Relaxed structures from a DFT study of an O vacancy in amorphous In-Ga-Zn oxide (In:Ga:Zn = 1:4:1)

They can include metastable forms and reference structures, such as a clean host or a free molecule. Learned potentials proposed many of the starting structures, and made any amorphous part.

A periodic cell (Ga48In12O101Zn12, charge +2), relaxed in r2SCAN:
173
Lattice="12.9534 0 0 0 12.9534 0 0 0 12.9534" pbc="T T T"
O 12.192 5.167 0.042
Zn 9.244 3.902 0.062
Ga 8.13 7.055 0.075
O 11.562 9.018 0.21
O 1.663 8.943 0.395
Ga 0.156 9.962 0.383
O 8.708 8.851 0.673
O 2.706 3.451 0.99
O 9.827 6.289 0.958
Zn 5.137 6.877 1.015
Ga 2.532 5.312 1.286
In 7.224 1.769 1.514
Zn 7.276 9.933 1.456
Ga 9.67 12.373 1.496
O 5.968 3.42 1.565
O 6.959 6.776 1.578
Zn 10.396 8.087 1.571
O 1.143 0.152 1.69
O 10.169 3.644 1.742
O 9.181 1.189 1.813
In 2.807 11.819 1.791
O 12.666 2.554 1.901
O 11.368 0.001 2.014
In 12.189 4.577 2.014
O 3.51 6.651 2.023
Zn 2.659 8.458 2.086
O 0.418 10.638 2.137
Ga 10.919 1.9 2.336
In 1.754 2.105 2.325
O 8.311 11.448 2.273
O 3.492 10.113 2.522
O 1.184 5.117 2.583
In 9.252 5.274 2.865
O 6.345 9.15 2.939
O 3.412 0.592 2.988
Ga 12.726 12.206 2.99
O 6.537 0.771 3.238
Zn 5.919 4.449 3.185
O 1.301 7.861 3.347
O 11.06 8.574 3.256
Ga 6.927 7.476 3.424
O 8.764 7.163 3.613
Ga 4.885 1.383 3.788
O 7.812 4.099 3.841
O 11.2 5.298 3.764
In 12.885 9.305 3.765
Ga 7.708 12.327 3.771
O 5.696 6.183 3.931
Zn 4.822 9.861 3.866
O 4.633 3.176 4.017
Ga 1.587 6.226 4.015
O 11.255 1.932 4.185
O 1.694 2.727 4.305
O 11.815 11.167 4.381
O 0.793 12.858 4.525
Ga 9.855 8.25 4.595
O 6.594 11.235 4.722
O 9.168 12.668 4.831
O 3.065 5.5 4.877
Zn 2.722 12.756 4.883
Zn 0.095 1.818 4.961
Ga 3.127 3.647 4.981
O 3.924 8.378 5.048
Ga 4.521 6.658 5.249
O 3.73 11.115 5.25
Ga 10.121 1.218 5.423
Ga 11.654 5.834 5.443
O 6.983 8.021 5.43
O 9.172 9.802 5.378
O 1.114 9.913 5.405
O 4.474 0.853 5.546
O 0.53 6.063 5.559
Ga 7.877 3.907 5.662
Ga 7.32 9.775 5.684
Ga 10.244 11.321 5.832
O 10.93 7.478 5.889
Ga 2.849 9.57 5.924
Ga 0.131 11.452 5.872
O 9.041 2.497 6.128
In 5.384 12.014 6.315
O 11.22 0.032 6.418
O 8.431 5.495 6.468
O 3.492 3.14 6.701
O 6.567 3.233 6.818
O 5.308 5.998 6.819
O 0.006 2.046 6.885
Ga 5.107 2.09 6.919
O 11.731 10.527 6.866
O 11.371 4.751 6.964
O 6.13 10.21 7.031
O 1.536 12.284 7.052
In 7.098 6.949 7.247
Ga 1.233 6.2 7.297
O 6.477 0.598 7.391
O 2.87 6.849 7.643
In 11.534 8.681 7.647
O 9.376 11.542 7.642
Ga 12.512 3.567 7.821
O 2.818 9.676 7.774
O 1.184 4.45 7.946
Ga 0.711 0.725 7.971
In 8.029 1.971 7.951
In 9.764 5.507 8.064
O 0.125 7.372 8.159
O 4.384 12.11 8.168
Ga 2.594 3.209 8.332
Ga 4.203 5.773 8.282
Ga 2.743 11.415 8.306
Ga 10.778 12.705 8.291
O 7.44 8.555 8.549
O 9.932 1.361 8.627
O 10.194 7.505 8.643
O 4.58 1.853 8.736
Ga 6.231 9.959 8.83
O 12.553 12.619 9.023
O 1.688 1.798 9.084
O 8.915 3.707 9.086
Zn 3.468 8.389 9.131
Ga 5.672 0.172 9.15
O 3.784 4.278 9.257
O 8.097 6.183 9.312
Ga 8.764 11.181 9.333
O 11.966 3.166 9.525
O 6.975 11.58 9.494
O 4.838 6.913 9.561
O 12.477 9.571 9.719
Ga 8.745 7.891 9.826
O 6.868 1.621 9.887
Ga 0.294 7.894 9.935
Ga 10.249 2.698 9.973
Ga 5.167 3.084 9.976
O 4.905 9.611 10.035
O 2.048 11.682 10.022
O 10.291 11.969 10.065
Ga 0.183 11.224 10.21
O 6.322 4.477 10.388
O 8.928 9.675 10.368
Ga 8.191 4.797 10.548
O 2.042 8.064 10.453
Zn 0.396 2.179 10.621
O 4.829 12.785 10.805
O 12.479 6.484 10.871
Ga 5.676 6.226 11.017
O 9.503 1.561 11.339
O 1.441 3.712 11.29
O 10.016 4.453 11.274
Ga 3.046 12.675 11.286
Ga 10.62 0.079 11.514
Ga 7.658 1.36 11.5
O 9.608 7.372 11.519
O 6.825 7.656 11.547
O 12.142 1.059 11.685
Ga 5.591 9.073 11.671
O 4.65 2.823 11.756
Ga 0.627 5.271 11.774
O 2.084 1.155 11.936
Ga 10.858 6.068 11.993
In 9.925 9.708 12.127
O 0.161 11.359 12.082
Ga 2.857 2.87 12.175
Ga 2.549 7.854 12.191
O 7.753 5.282 12.367
Ga 5.562 12.063 12.365
O 4.943 5.48 12.545
O 7.574 2.841 12.585
O 2.013 6.112 12.641
O 4.303 8.145 12.585
Ga 6.035 4.013 12.748
O 6.286 10.426 12.706
O 9.967 11.795 12.74
O 6.892 0.306 12.834
Zn 0.389 0.268 12.895
O 3.742 11.987 12.912

A periodic cell (Ga48In12O101Zn12, charge +2), relaxed in HSE06:
173
Lattice="12.9534 0 0 0 12.9534 0 0 0 12.9534" pbc="T T T"
Zn 9.25 3.908 0.069
O 12.18 5.194 0.06
Ga 8.12 7.054 0.085
O 11.541 9.033 0.198
O 1.63 8.917 0.392
Ga 0.142 9.959 0.379
O 8.701 8.856 0.673
O 2.689 3.447 0.999
O 9.804 6.291 0.972
Zn 5.118 6.881 1.002
Ga 2.517 5.312 1.293
In 7.228 1.755 1.495
Zn 7.276 9.942 1.466
Ga 9.68 12.385 1.5
O 6.002 3.417 1.564
O 6.939 6.804 1.575
Zn 10.394 8.094 1.566
O 1.161 0.145 1.686
O 9.185 1.199 1.804
O 10.171 3.652 1.757
In 2.847 11.85 1.78
O 12.662 2.56 1.92
O 11.366 0.011 2.043
In 12.185 4.574 2.018
O 3.492 6.655 2.013
Zn 2.625 8.465 2.083
O 0.382 10.63 2.129
In 1.742 2.099 2.322
O 8.317 11.467 2.271
Ga 10.917 1.907 2.355
O 3.459 10.13 2.52
O 1.169 5.132 2.583
In 9.269 5.283 2.881
O 3.428 0.592 2.988
O 6.352 9.165 2.961
Ga 12.729 12.198 2.992
O 6.545 0.773 3.221
Zn 5.94 4.44 3.199
O 11.067 8.563 3.259
Ga 6.924 7.48 3.422
O 1.294 7.864 3.37
O 8.759 7.164 3.618
Ga 4.901 1.38 3.788
O 11.206 5.297 3.768
In 12.883 9.31 3.76
Ga 7.716 12.336 3.774
O 7.83 4.127 3.861
O 5.693 6.188 3.93
Zn 4.795 9.841 3.854
O 4.64 3.169 4.012
Ga 1.58 6.225 4.021
O 11.251 1.936 4.2
O 1.702 2.72 4.289
O 11.827 11.165 4.385
O 0.801 12.85 4.519
Ga 9.856 8.253 4.591
O 6.609 11.256 4.734
O 9.175 12.667 4.835
O 3.061 5.492 4.871
Zn 2.734 12.748 4.872
Zn 0.101 1.811 4.963
Ga 3.134 3.639 4.97
O 3.917 8.373 5.056
Ga 4.515 6.654 5.245
O 3.738 11.111 5.258
Ga 10.123 1.211 5.433
Ga 11.652 5.834 5.448
O 6.993 8.029 5.431
O 9.175 9.804 5.367
O 1.12 9.912 5.396
O 4.499 0.845 5.539
O 0.526 6.059 5.564
Ga 7.887 3.904 5.673
Ga 7.324 9.784 5.668
Ga 10.25 11.314 5.837
O 10.924 7.473 5.885
Ga 2.849 9.572 5.926
Ga 0.135 11.439 5.871
O 9.037 2.487 6.133
In 5.391 12.007 6.319
O 11.218 0.022 6.425
O 8.419 5.491 6.494
O 3.484 3.111 6.686
O 6.569 3.219 6.807
O 5.303 6.028 6.828
O 11.735 10.5 6.85
O 12.952 2.042 6.886
Ga 5.109 2.08 6.92
O 11.362 4.756 6.973
O 6.154 10.216 7.032
O 1.521 12.279 7.06
In 7.1 6.959 7.231
Ga 1.225 6.197 7.3
O 6.48 0.595 7.392
O 2.857 6.844 7.647
In 11.538 8.667 7.637
O 9.398 11.52 7.65
Ga 12.504 3.565 7.815
O 2.828 9.685 7.772
In 8.019 1.971 7.95
O 1.175 4.444 7.932
Ga 0.7 0.721 7.972
In 9.755 5.505 8.07
O 0.119 7.366 8.162
O 4.382 12.127 8.156
Ga 2.585 3.21 8.31
Ga 4.198 5.79 8.287
Ga 2.748 11.422 8.297
Ga 10.773 12.701 8.295
O 9.913 1.351 8.617
O 10.201 7.498 8.632
O 7.44 8.534 8.555
O 4.599 1.861 8.739
Ga 6.248 9.948 8.827
O 12.548 12.612 9.024
Ga 5.681 0.173 9.143
O 1.678 1.807 9.069
O 8.917 3.707 9.091
Zn 3.46 8.396 9.146
O 3.779 4.275 9.226
O 8.115 6.18 9.326
Ga 8.772 11.177 9.335
O 11.951 3.153 9.512
O 6.986 11.566 9.485
O 4.816 6.905 9.585
O 12.496 9.57 9.709
Ga 8.766 7.886 9.821
O 6.886 1.605 9.878
Ga 0.289 7.89 9.935
Ga 10.24 2.683 9.953
Ga 5.15 3.103 9.976
O 4.923 9.601 10.029
O 2.056 11.691 10.014
O 10.28 11.984 10.07
Ga 0.195 11.218 10.203
O 6.323 4.478 10.384
O 8.951 9.669 10.363
O 2.03 8.062 10.461
Zn 0.387 2.189 10.617
Ga 8.194 4.799 10.557
O 4.839 12.775 10.794
O 12.477 6.484 10.879
Ga 5.683 6.222 11.02
O 9.511 1.563 11.329
O 1.421 3.711 11.317
O 10.012 4.465 11.283
Ga 3.061 12.678 11.274
Ga 10.626 0.082 11.517
Ga 7.668 1.37 11.489
O 9.601 7.373 11.527
O 6.809 7.652 11.565
O 12.151 1.048 11.688
Ga 5.584 9.07 11.673
O 4.638 2.844 11.752
Ga 0.613 5.274 11.792
O 2.103 1.153 11.93
Ga 10.85 6.074 11.989
In 9.9 9.717 12.139
O 0.18 11.345 12.072
Ga 2.849 2.873 12.183
Ga 2.537 7.845 12.194
O 7.742 5.281 12.371
Ga 5.575 12.065 12.352
O 4.95 5.477 12.544
O 7.581 2.841 12.579
O 2.01 6.102 12.642
O 4.284 8.159 12.583
O 6.274 10.426 12.706
O 9.983 11.801 12.748
O 6.897 0.313 12.816
Ga 6.049 4.021 12.755
Zn 0.417 0.249 12.875
O 3.759 12.006 12.905

A periodic cell (Ga48In12O101Zn12, charge +2), relaxed in r2SCAN:
173
Lattice="12.9534 0 0 0 12.9534 0 0 0 12.9534" pbc="T T T"
Ga 8.087 7.125 0.037
O 12.147 5.143 0.062
O 11.535 9.056 0.235
O 1.645 8.979 0.399
Ga 0.135 9.989 0.398
O 8.689 8.906 0.683
O 9.775 6.329 0.918
O 2.72 3.477 1.01
Zn 5.116 6.912 0.982
Ga 2.545 5.337 1.3
In 7.236 1.851 1.535
Zn 7.251 9.982 1.462
Ga 9.661 12.409 1.494
O 5.967 3.478 1.554
O 6.939 6.796 1.555
Zn 10.348 8.129 1.59
O 1.147 0.162 1.702
O 9.211 1.253 1.717
O 10.233 3.627 1.719
In 2.809 11.83 1.795
O 12.708 2.554 1.92
In 12.233 4.579 2.041
O 3.52 6.675 2.042
O 11.356 0.014 2.055
Zn 2.658 8.483 2.076
O 0.409 10.652 2.154
In 1.791 2.109 2.34
O 8.296 11.503 2.272
Ga 10.965 1.905 2.365
O 3.501 10.13 2.525
O 1.21 5.135 2.612
In 9.248 5.278 2.775
O 3.43 0.61 2.984
O 6.352 9.173 2.954
Ga 12.732 12.216 3.008
Zn 5.918 4.48 3.191
O 6.562 0.824 3.251
O 1.304 7.888 3.341
O 11.049 8.579 3.273
Ga 6.928 7.49 3.411
O 8.764 7.166 3.577
O 11.184 5.315 3.74
Ga 4.896 1.405 3.798
O 7.832 4.1 3.797
In 12.875 9.314 3.778
Ga 7.706 12.357 3.79
Zn 4.818 9.867 3.877
O 4.633 3.2 4.007
O 5.707 6.202 3.953
Ga 1.604 6.264 4.029
O 11.279 1.957 4.206
O 1.71 2.737 4.319
O 11.82 11.181 4.401
O 0.805 12.868 4.537
Ga 9.826 8.252 4.602
O 6.599 11.261 4.738
O 9.186 12.693 4.824
O 3.066 5.524 4.907
Zn 2.732 12.775 4.889
Zn 0.12 1.825 4.979
Ga 3.138 3.67 4.989
O 3.922 8.393 5.063
Ga 4.529 6.677 5.271
O 3.727 11.129 5.255
Ga 10.14 1.234 5.435
Ga 11.645 5.856 5.419
O 7.013 8.027 5.436
O 9.167 9.821 5.383
O 1.11 9.916 5.421
O 4.472 0.869 5.545
Ga 7.898 3.924 5.628
O 0.519 6.126 5.558
Ga 7.312 9.787 5.696
Ga 10.246 11.335 5.835
O 10.9 7.481 5.9
Ga 2.849 9.588 5.941
Ga 0.137 11.46 5.892
O 9.059 2.519 6.121
In 5.378 12.029 6.328
O 11.231 0.047 6.429
O 8.426 5.511 6.449
O 3.496 3.137 6.704
O 6.579 3.241 6.769
O 0.007 2.058 6.901
Ga 5.122 2.102 6.926
O 11.353 4.763 6.934
O 5.295 6.023 6.85
O 11.727 10.546 6.884
O 6.088 10.202 7.025
O 1.525 12.296 7.076
Ga 1.227 6.25 7.299
In 7.096 6.956 7.263
O 6.485 0.613 7.37
O 9.374 11.581 7.641
O 2.862 6.886 7.683
In 11.526 8.7 7.653
Ga 12.489 3.593 7.801
O 2.82 9.701 7.789
In 8.032 1.996 7.936
O 1.156 4.483 7.894
Ga 0.706 0.738 7.995
In 9.763 5.553 8.039
O 0.103 7.385 8.185
O 4.378 12.17 8.176
Ga 2.54 3.255 8.29
Ga 4.208 5.825 8.336
Ga 2.755 11.438 8.323
Ga 10.778 12.729 8.3
O 7.438 8.586 8.547
O 9.958 1.405 8.616
O 10.191 7.53 8.652
O 4.652 1.886 8.758
Ga 6.199 9.953 8.83
O 1.692 1.831 9.085
O 8.94 3.744 9.062
O 12.544 12.639 9.055
Ga 5.71 0.192 9.16
Zn 3.453 8.405 9.162
O 3.691 4.319 9.254
O 8.091 6.213 9.295
Ga 8.741 11.218 9.326
O 11.98 3.224 9.529
O 6.949 11.563 9.482
O 4.87 6.941 9.612
O 12.474 9.598 9.741
Ga 8.734 7.924 9.829
O 7.014 1.511 9.855
Ga 10.265 2.731 9.925
Ga 5.06 3.181 9.97
Ga 0.259 7.906 9.968
O 4.85 9.664 10.033
O 2.054 11.719 10.037
O 10.222 12.08 10.075
O 6.305 4.476 10.221
Ga 0.199 11.239 10.228
O 8.999 9.712 10.331
Ga 8.163 4.791 10.517
O 2.016 8.069 10.469
Zn 0.41 2.224 10.63
O 4.843 12.841 10.816
O 12.427 6.522 10.924
Ga 5.818 6.262 11.044
O 1.425 3.761 11.321
O 9.949 4.479 11.318
Ga 3.058 12.727 11.283
O 9.559 1.696 11.436
Ga 10.636 0.129 11.534
Ga 7.662 1.427 11.518
O 9.568 7.406 11.525
O 6.817 7.837 11.536
O 12.154 1.113 11.714
Ga 5.53 9.168 11.688
O 4.649 2.874 11.762
Ga 0.585 5.311 11.806
O 2.086 1.204 11.931
Ga 10.776 6.074 12.073
In 9.913 9.74 12.129
O 0.149 11.392 12.097
Ga 2.853 2.923 12.19
O 7.492 5.475 12.156
Ga 2.533 7.875 12.204
Ga 5.561 12.152 12.396
O 4.878 5.526 12.502
O 7.605 2.95 12.567
O 4.267 8.235 12.636
O 1.965 6.152 12.687
O 6.259 10.508 12.73
O 9.972 11.837 12.741
Ga 6.031 4.099 12.755
Zn 0.417 0.298 12.896
O 6.89 0.4 12.863
Zn 9.566 3.393 12.889
O 3.738 12.059 12.923

A periodic cell (Ga48In12O101Zn12, charge +2), relaxed in HSE06:
173
Lattice="12.9534 0 0 0 12.9534 0 0 0 12.9534" pbc="T T T"
Ga 8.078 7.128 0.046
O 12.142 5.17 0.086
O 11.516 9.071 0.219
O 1.609 8.949 0.398
Ga 0.122 9.986 0.393
O 8.682 8.915 0.68
O 9.762 6.337 0.933
O 2.699 3.474 1.02
Zn 5.097 6.917 0.972
Ga 2.528 5.338 1.308
In 7.235 1.83 1.51
O 6.008 3.478 1.549
Zn 7.252 9.992 1.471
Ga 9.671 12.422 1.493
O 6.92 6.834 1.552
Zn 10.349 8.143 1.585
O 1.165 0.154 1.697
O 9.214 1.264 1.699
O 10.237 3.633 1.733
In 2.849 11.864 1.785
O 12.706 2.559 1.942
In 12.231 4.574 2.049
O 3.5 6.681 2.03
O 11.352 0.025 2.082
Zn 2.62 8.49 2.075
O 0.37 10.645 2.147
In 1.782 2.102 2.341
O 8.301 11.526 2.269
Ga 10.962 1.911 2.382
O 3.468 10.147 2.519
O 1.194 5.15 2.615
In 9.268 5.288 2.792
O 3.444 0.615 2.983
O 6.365 9.194 2.982
Ga 12.733 12.21 3.009
O 6.57 0.828 3.234
Zn 5.943 4.473 3.201
O 11.054 8.58 3.274
Ga 6.927 7.496 3.407
O 1.296 7.891 3.37
O 8.762 7.169 3.58
O 11.192 5.313 3.747
Ga 4.911 1.405 3.799
O 7.852 4.134 3.819
In 12.872 9.322 3.775
Ga 7.716 12.368 3.792
O 5.702 6.21 3.944
Zn 4.79 9.85 3.863
O 4.644 3.197 4.003
Ga 1.594 6.262 4.038
O 11.273 1.961 4.22
O 1.722 2.732 4.308
O 11.83 11.181 4.405
O 0.81 12.864 4.529
Ga 9.828 8.257 4.596
O 6.615 11.286 4.75
O 9.194 12.693 4.828
O 3.064 5.517 4.901
Zn 2.742 12.773 4.88
Zn 0.125 1.821 4.979
Ga 3.148 3.663 4.98
O 3.917 8.391 5.069
Ga 4.525 6.676 5.261
O 3.735 11.129 5.261
Ga 10.144 1.227 5.446
Ga 11.64 5.855 5.428
O 7.023 8.033 5.436
O 9.168 9.823 5.372
O 1.116 9.921 5.412
O 4.494 0.865 5.539
Ga 7.909 3.922 5.642
O 0.513 6.117 5.566
Ga 7.312 9.795 5.673
Ga 10.251 11.328 5.84
O 10.899 7.482 5.89
Ga 2.849 9.594 5.941
Ga 0.137 11.451 5.891
O 9.055 2.509 6.125
In 5.385 12.023 6.33
O 11.232 0.035 6.434
O 8.416 5.506 6.477
O 3.493 3.115 6.693
O 6.584 3.231 6.764
Ga 5.129 2.094 6.93
O 12.951 2.057 6.901
O 11.342 4.771 6.947
O 5.289 6.054 6.852
O 11.73 10.517 6.867
O 6.111 10.207 7.023
O 1.512 12.295 7.081
In 7.099 6.964 7.246
Ga 1.215 6.247 7.306
O 6.487 0.61 7.366
In 11.525 8.684 7.644
O 9.394 11.56 7.65
O 2.845 6.885 7.684
Ga 12.479 3.59 7.798
O 2.83 9.714 7.785
In 8.027 1.992 7.933
O 1.143 4.479 7.886
Ga 0.694 0.736 7.993
In 9.751 5.544 8.055
O 0.094 7.38 8.192
O 4.377 12.189 8.163
Ga 2.529 3.257 8.267
Ga 4.199 5.843 8.331
Ga 2.76 11.448 8.313
Ga 10.774 12.724 8.302
O 9.949 1.397 8.599
O 10.188 7.522 8.636
O 7.431 8.558 8.554
O 4.685 1.899 8.766
Ga 6.212 9.939 8.822
O 1.684 1.839 9.068
O 8.939 3.739 9.078
O 12.541 12.632 9.054
Ga 5.724 0.191 9.153
O 3.683 4.322 9.222
Zn 3.441 8.413 9.174
O 8.105 6.203 9.314
Ga 8.747 11.213 9.328
O 11.965 3.209 9.518
O 6.957 11.545 9.468
O 4.85 6.929 9.627
O 12.49 9.597 9.734
O 7.056 1.466 9.84
Ga 8.749 7.916 9.825
Ga 10.257 2.709 9.91
Ga 5.032 3.209 9.975
Ga 0.251 7.903 9.972
O 4.866 9.652 10.025
O 2.063 11.728 10.028
O 10.211 12.091 10.078
Ga 0.212 11.233 10.22
O 6.305 4.47 10.254
O 9.011 9.705 10.327
Ga 8.171 4.793 10.538
O 2.004 8.065 10.475
Zn 0.403 2.232 10.626
O 4.854 12.83 10.804
O 12.425 6.525 10.936
Ga 5.812 6.259 11.046
O 1.404 3.76 11.345
O 9.95 4.49 11.334
Ga 3.074 12.733 11.271
O 9.573 1.694 11.427
Ga 10.644 0.127 11.534
Ga 7.679 1.425 11.504
O 9.56 7.409 11.533
O 6.799 7.824 11.552
O 12.163 1.097 11.713
Ga 5.522 9.16 11.686
O 4.625 2.891 11.758
Ga 0.571 5.314 11.822
O 2.099 1.2 11.923
Ga 10.764 6.08 12.088
In 9.89 9.745 12.134
O 0.169 11.378 12.087
Ga 2.839 2.925 12.201
O 7.501 5.468 12.178
Ga 2.52 7.866 12.207
Ga 5.572 12.149 12.379
O 4.889 5.523 12.505
O 7.61 2.94 12.552
O 4.247 8.245 12.627
O 1.966 6.139 12.684
O 6.244 10.503 12.73
O 9.989 11.839 12.747
O 6.896 0.398 12.843
Ga 6.051 4.108 12.753
Zn 0.444 0.277 12.877
Zn 9.565 3.397 12.896
O 3.755 12.079 12.916

A periodic cell (Ga48In12O101Zn12, charge +2), relaxed in r2SCAN:
173
Lattice="12.9534 0 0 0 12.9534 0 0 0 12.9534" pbc="T T T"
O 11.459 9.063 0.145
Ga 6.375 4.637 0.346
O 1.609 8.894 0.319
Ga 0.1 9.932 0.352
O 8.617 8.918 0.652
O 9.713 6.39 0.78
O 2.559 3.38 0.882
Ga 2.897 5.27 0.981
O 7.03 6.228 1.335
Ga 9.628 12.421 1.429
O 1.185 0.085 1.474
Zn 10.34 8.145 1.512
Zn 7.192 9.982 1.456
In 7.222 1.912 1.554
O 10.283 3.644 1.746
In 2.932 11.918 1.709
O 9.197 1.243 1.751
O 5.908 3.518 1.782
O 3.564 6.733 1.938
Zn 5.392 7.079 1.942
Zn 2.701 8.559 1.946
O 12.685 2.515 1.97
In 12.378 4.565 1.957
O 11.343 12.909 2.004
O 0.455 10.617 2.068
O 8.233 11.499 2.203
O 1.35 5.288 2.316
O 3.705 10.167 2.308
Ga 10.94 1.887 2.387
In 1.743 1.98 2.4
In 9.274 5.317 2.675
O 6.231 8.798 2.778
O 3.481 0.68 2.895
Ga 12.86 12.276 2.883
O 11.181 8.682 3.104
O 6.566 0.79 3.259
O 1.53 8.007 3.37
Zn 6.022 4.435 3.465
O 11.268 5.51 3.495
O 8.847 7.251 3.515
In 0.056 9.337 3.748
Ga 4.901 1.395 3.793
Ga 1.742 6.269 3.809
Ga 7.666 12.283 3.78
O 7.953 4.151 3.875
Zn 4.81 9.857 3.872
O 0.942 0.428 4.023
O 5.801 6.319 4.027
Ga 7.121 7.636 3.953
O 11.179 1.954 4.247
O 1.637 3.045 4.239
O 4.723 3.174 4.207
O 12.205 11.281 4.403
Ga 10.005 8.373 4.46
O 6.602 11.103 4.728
O 3.176 5.559 4.803
O 9.16 12.692 4.779
Zn 0.097 1.988 4.927
Zn 2.585 12.797 4.936
Ga 3.135 3.708 4.99
O 9.245 9.931 5.04
Ga 11.756 5.889 5.208
O 4.022 8.445 5.162
O 3.623 11.093 5.159
Ga 10.006 1.265 5.439
O 0.64 6.122 5.371
Ga 4.514 6.707 5.373
O 4.392 0.812 5.519
Ga 7.995 3.922 5.697
O 11.099 7.576 5.713
O 7.293 8.161 5.697
O 1.048 9.624 5.697
Ga 0.139 11.219 6.034
Ga 10.046 11.389 5.985
Ga 2.877 9.607 6.067
Ga 7.565 9.974 6.059
O 9.05 2.504 6.337
In 5.285 11.942 6.269
O 11.362 4.668 6.517
O 8.538 5.501 6.459
O 1.432 12.394 6.6
O 3.478 3.149 6.715
O 6.525 3.273 6.7
O 10.71 0.13 6.762
Ga 5.091 2.061 6.829
O 12.924 2.012 6.872
O 5.376 6.04 6.898
O 11.553 10.624 6.895
O 5.942 10.091 7.037
Ga 1.219 6.171 7.148
O 6.533 0.509 7.192
O 8.722 10.964 7.286
In 7.224 6.854 7.359
In 11.621 8.688 7.509
O 2.902 6.7 7.604
Ga 12.333 3.588 7.729
Ga 0.95 0.691 7.812
O 1.072 4.434 7.808
O 2.932 9.634 7.918
In 7.774 2.073 8.003
In 9.998 5.487 7.991
O 0.095 7.274 8.083
O 4.395 12.167 8.146
Ga 2.449 3.294 8.248
Ga 4.283 5.717 8.35
O 10.19 7.564 8.44
Ga 11.178 0.278 8.513
O 4.926 1.818 8.676
O 7.38 8.484 8.673
Ga 6.196 9.85 8.817
O 1.773 1.78 9.006
O 8.835 3.586 9.035
O 12.846 12.543 8.972
Ga 5.851 0.076 9.076
Zn 3.35 8.107 9.07
Ga 3.479 10.958 9.085
Ga 8.727 11.242 9.114
O 11.508 1.985 9.167
O 11.46 4.476 9.152
O 8.191 6.13 9.187
O 3.699 4.243 9.263
O 12.585 9.592 9.506
O 6.948 11.382 9.496
O 4.818 6.8 9.729
Ga 8.871 7.957 9.699
O 9.97 12.51 9.696
O 7.392 1.006 9.774
Ga 0.178 7.861 9.852
Ga 10.359 3.215 10.043
O 4.72 9.725 9.987
Ga 4.836 2.991 10.058
O 9.304 9.801 10.113
Ga 0.426 11.133 10.165
O 2.251 11.663 10.235
Ga 7.946 4.762 10.393
O 1.922 8.019 10.363
Zn 0.204 1.891 10.486
O 6.539 3.457 10.524
O 4.881 12.639 10.674
O 12.34 6.653 10.993
O 1.037 3.656 11.103
Ga 3.165 0.212 11.251
O 9.755 4.61 11.315
Ga 10.265 0.296 11.418
Ga 7.463 1.958 11.383
O 9.43 1.98 11.378
O 3.9 2.166 11.366
O 9.462 7.486 11.433
Ga 5.358 6.622 11.514
O 11.882 1.01 11.746
Ga 0.438 5.268 11.712
O 6.656 8.089 11.735
O 1.616 1.089 11.776
O 7.137 5.688 11.798
Ga 5.369 9.397 11.769
Ga 10.703 6.149 12.031
O 0.039 11.235 11.978
Ga 2.357 2.804 12.113
Ga 2.387 7.77 12.096
In 9.832 9.793 12.074
O 4.183 8.056 12.28
Ga 5.59 12.402 12.377
O 1.96 6.006 12.468
O 9.732 11.908 12.591
O 6.801 0.77 12.719
O 4.686 5.267 12.7
Zn 0.193 0.097 12.809
Ga 8.021 7.199 12.843
O 7.7 3.257 12.891
Zn 9.661 3.406 12.919
O 12.018 5.057 12.918
O 6.061 10.688 12.861
O 3.819 12.553 12.94
